Relaxed crystal structures

Zr3Mn3C (Fd-3m), relaxed in r2SCAN:
{"group": "Fd-3m", "origin": 2, "cell": {"a": 12.309}, "sites": [["Zr", "48f", 0.4392, 0.125, 0.125], ["Mn", "16c", 0, 0, 0], ["Mn", "32e", 0.2021, 0.2021, 0.2021], ["C", "16d", 0.5, 0.5, 0.5]]}
